Relaxed surfaces of Sm2C2Te (C2/m)

Miller indices refer to the conventional cell with roughly a = 7.5 Å, b = 4.0 Å, c = 7.6 Å, beta = 111.5°. A slab's termination, or an adsorbate's site, needn't be the most stable one. Unless it was free, the lattice is the bulk crystal's, which may come from another functional.

A (111) slab (6 C, 6 Sm and 3 Te atoms), relaxed in r2SCAN:
15
Lattice="4.254 0 0 -0.7872 8.6464 0 0 0 21.7385" pbc="T T F"
Te 2.893 3.407 7.603
Sm 0.759 0.92 7.947
C 1.952 8.111 8.047
C 2.957 7.296 8.203
Sm 0.671 5.813 8.392
C 1.175 5.193 10.842
Te 1.055 1.307 10.869
Sm 3.054 3.782 10.863
C 0.147 6.068 10.896
Sm 2.522 7.479 10.875
Sm 0.651 5.448 13.347
C 2.619 3.965 13.535
C 3.624 3.149 13.692
Sm 1.351 1.694 13.792
Te 2.683 7.853 14.136

A (111) slab with H added as an adsorbate (12 C, 1 H, 12 Sm and 6 Te atoms), relaxed in r2SCAN with the first 18 atoms held:
31
Lattice="8.5079 0 0 -0.7872 8.6464 0 0 0 21.7385" pbc="T T F"
Te 2.893 3.407 6.353
Te 7.147 3.407 6.353
Sm 0.759 0.92 6.697
Sm 5.013 0.92 6.697
C 1.952 8.111 6.797
C 6.206 8.111 6.797
C 2.957 7.296 6.953
C 7.211 7.296 6.953
Sm 0.671 5.813 7.142
Sm 4.925 5.813 7.142
Te 1.055 1.307 9.619
Te 5.309 1.307 9.619
C 1.175 5.193 9.592
C 5.429 5.193 9.592
C 0.147 6.068 9.646
C 4.401 6.068 9.646
Sm 2.522 7.479 9.625
Sm 6.776 7.479 9.625
Sm 3.048 3.766 9.573
Sm 7.329 3.791 9.593
Sm 4.897 5.474 12.096
C 7.761 3.075 12.197
C 6.797 3.936 12.204
C 2.747 3.956 12.16
Sm 0.715 5.337 12.211
C 3.706 3.115 12.382
Sm 5.614 1.61 12.549
Sm 1.324 1.834 12.681
Te 6.98 7.837 12.881
Te 2.648 7.854 12.867
H 0.931 3.639 13.872

A (111) slab with H added as an adsorbate (12 C, 1 H, 12 Sm and 6 Te atoms), relaxed in r2SCAN with the first 18 atoms held:
31
Lattice="8.5079 0 0 -0.7872 8.6464 0 0 0 21.7385" pbc="T T F"
Te 2.893 3.407 6.353
Te 7.147 3.407 6.353
Sm 0.759 0.92 6.697
Sm 5.013 0.92 6.697
C 1.952 8.111 6.797
C 6.206 8.111 6.797
C 2.957 7.296 6.953
C 7.211 7.296 6.953
Sm 0.671 5.813 7.142
Sm 4.925 5.813 7.142
Te 1.055 1.307 9.619
Te 5.309 1.307 9.619
C 1.175 5.193 9.592
C 5.429 5.193 9.592
C 0.147 6.068 9.646
C 4.401 6.068 9.646
Sm 2.522 7.479 9.625
Sm 6.776 7.479 9.625
Sm 7.308 3.769 9.588
Sm 3.055 3.756 9.813
Sm 4.921 5.387 12.125
Sm 0.621 5.478 12.085
C 6.917 3.889 12.286
C 2.576 4.02 12.386
C 3.662 3.137 12.485
C 7.914 3.105 12.469
Sm 1.514 1.711 12.565
Sm 5.437 1.674 12.557
Te 2.681 7.823 12.886
Te 6.936 7.809 12.867
H 2.386 4.672 13.295
